Relaxed surfaces of InRh2Sn2 (P-3m1)

Miller indices refer to the conventional cell with roughly a = 4.5 Å, c = 5.4 Å. A slab's termination, or an adsorbate's site, needn't be the most stable one. Unless it was free, the lattice is the bulk crystal's, which may come from another functional.

A (0001) slab (2 In, 4 Rh and 4 Sn atoms), relaxed in RPBE:
10
Lattice="4.6423 0 0 -2.3211 4.0203 0 0 0 23.6029" pbc="T T F"
Sn 0 2.68 7.194
Rh 2.321 1.34 8.177
In 0 0 8.977
Rh 0 2.68 9.965
Sn 2.321 1.34 10.887
Sn 0 2.68 12.715
Rh 2.321 1.34 13.637
In 0 0 14.626
Rh 0 2.68 15.426
Sn 2.321 1.34 16.409

A (0001) slab with C added as an adsorbate (1 C, 6 In, 12 Rh and 12 Sn atoms), relaxed in RPBE with the first 18 atoms held:
31
Lattice="0 8.0407 0 -6.9634 4.0203 0 0 0 23.6029" pbc="T T F"
Sn -4.642 2.68 5.944
Sn 0 2.68 5.944
Sn -2.321 6.701 5.944
Rh -2.321 1.34 6.927
Rh -4.642 5.36 6.927
Rh 0 5.36 6.927
In 0 0 7.727
In -2.321 4.02 7.727
In -4.642 8.041 7.727
Rh -4.642 2.68 8.715
Rh 0 2.68 8.715
Rh -2.321 6.701 8.715
Sn -2.321 1.34 9.637
Sn -4.642 5.36 9.637
Sn 0 5.36 9.637
Sn -4.642 2.68 11.465
Sn 0 2.68 11.465
Sn -2.321 6.701 11.465
Rh -4.595 5.367 12.412
Rh -2.303 9.337 12.412
Rh -0.047 5.388 12.495
In -4.608 8.021 13.227
In -2.297 4.044 13.399
In -0.008 8.008 13.399
Rh -6.934 6.689 14.126
Rh -4.617 10.701 14.126
Rh -2.322 6.701 14.37
Sn -2.307 1.506 15.233
Sn -4.779 5.265 15.233
Sn -6.505 9.116 15.345
C -1.456 6.201 15.807

A (0001) slab with C added as an adsorbate (1 C, 6 In, 12 Rh and 12 Sn atoms), relaxed in RPBE with the first 18 atoms held:
31
Lattice="0 8.0407 0 -6.9634 4.0203 0 0 0 23.6029" pbc="T T F"
Sn -4.642 2.68 5.944
Sn 0 2.68 5.944
Sn -2.321 6.701 5.944
Rh -2.321 1.34 6.927
Rh -4.642 5.36 6.927
Rh 0 5.36 6.927
In 0 0 7.727
In -2.321 4.02 7.727
In -4.642 8.041 7.727
Rh -4.642 2.68 8.715
Rh 0 2.68 8.715
Rh -2.321 6.701 8.715
Sn -2.321 1.34 9.637
Sn -4.642 5.36 9.637
Sn 0 5.36 9.637
Sn -4.642 2.68 11.465
Sn 0 2.68 11.465
Sn -2.321 6.701 11.465
Rh -4.591 5.331 12.382
Rh 0 5.419 12.382
Rh -2.372 9.351 12.382
In 0 0.17 13.459
In -2.173 3.935 13.459
In -4.79 7.955 13.459
Rh -4.642 2.68 14.109
Rh -2.321 6.701 14.109
Sn -4.471 5.262 15.227
Sn 0 5.558 15.227
Sn -2.492 9.282 15.227
Rh 0 2.68 15.258
C 0 2.68 16.941

A (0001) slab (6 In, 12 Rh and 12 Sn atoms), relaxed in RPBE with the first 18 atoms held:
30
Lattice="0 8.0407 0 -6.9634 4.0203 0 0 0 23.6029" pbc="T T F"
Sn -4.642 2.68 5.944
Sn 0 2.68 5.944
Sn -2.321 6.701 5.944
Rh -2.321 1.34 6.927
Rh -4.642 5.36 6.927
Rh 0 5.36 6.927
In 0 0 7.727
In -2.321 4.02 7.727
In -4.642 8.041 7.727
Rh -4.642 2.68 8.715
Rh 0 2.68 8.715
Rh -2.321 6.701 8.715
Sn -2.321 1.34 9.637
Sn -4.642 5.36 9.637
Sn 0 5.36 9.637
Sn -4.642 2.68 11.465
Sn 0 2.68 11.465
Sn -2.321 6.701 11.465
Rh -2.318 1.342 12.379
Rh -4.639 5.362 12.38
Rh -6.96 9.382 12.379
In -6.958 4.024 13.371
In -2.315 4.024 13.372
In -4.636 8.044 13.372
Rh -4.635 2.685 14.184
Rh -6.955 6.704 14.184
Rh -2.313 6.705 14.184
Sn -2.313 1.345 15.147
Sn -4.633 5.366 15.149
Sn -6.955 9.385 15.147

A (0001) slab with CH3 added as an adsorbate (1 C, 3 H, 6 In, 12 Rh and 12 Sn atoms), relaxed in RPBE with the first 18 atoms held:
34
Lattice="0 8.0407 0 -6.9634 4.0203 0 0 0 23.6029" pbc="T T F"
Sn -4.642 2.68 5.944
Sn 0 2.68 5.944
Sn -2.321 6.701 5.944
Rh -2.321 1.34 6.927
Rh -4.642 5.36 6.927
Rh 0 5.36 6.927
In 0 0 7.727
In -2.321 4.02 7.727
In -4.642 8.041 7.727
Rh -4.642 2.68 8.715
Rh 0 2.68 8.715
Rh -2.321 6.701 8.715
Sn -2.321 1.34 9.637
Sn -4.642 5.36 9.637
Sn 0 5.36 9.637
Sn -4.642 2.68 11.465
Sn 0 2.68 11.465
Sn -2.321 6.701 11.465
Rh -2.321 1.34 12.372
Rh -4.642 5.36 12.437
Rh 0 5.36 12.372
In 0.001 0 13.393
In -2.322 4.021 13.393
In -4.642 8.04 13.393
Rh -0.003 2.682 14.154
Rh -2.318 6.702 14.154
Rh -4.642 10.717 14.154
Sn -2.321 1.34 15.159
Sn -4.642 5.36 15.233
Sn 0 5.36 15.159
C -4.642 5.36 17.445
H -5.545 4.843 17.788
H -3.742 4.837 17.788
H -4.639 6.401 17.788

A (0001) slab with CH3 added as an adsorbate (1 C, 3 H, 6 In, 12 Rh and 12 Sn atoms), relaxed in RPBE with the first 18 atoms held:
34
Lattice="0 8.0407 0 -6.9634 4.0203 0 0 0 23.6029" pbc="T T F"
Sn -4.642 2.68 5.944
Sn 0 2.68 5.944
Sn -2.321 6.701 5.944
Rh -2.321 1.34 6.927
Rh -4.642 5.36 6.927
Rh 0 5.36 6.927
In 0 0 7.727
In -2.321 4.02 7.727
In -4.642 8.041 7.727
Rh -4.642 2.68 8.715
Rh 0 2.68 8.715
Rh -2.321 6.701 8.715
Sn -2.321 1.34 9.637
Sn -4.642 5.36 9.637
Sn 0 5.36 9.637
Sn -4.642 2.68 11.465
Sn 0 2.68 11.465
Sn -2.321 6.701 11.465
Rh -2.306 1.348 12.394
Rh 0 5.344 12.394
Rh -4.656 5.368 12.393
In 0.001 0.066 13.377
In -2.263 3.987 13.375
In -4.699 8.007 13.377
Rh -4.642 2.68 14.128
Rh -2.321 6.7 14.128
Rh -6.963 6.7 14.493
Sn -4.517 5.288 15.167
Sn 0 5.501 15.168
Sn -2.443 9.31 15.168
C -6.954 6.695 16.699
H -0.879 3.187 17.095
H -6.953 5.667 17.089
H -6.064 7.208 17.089
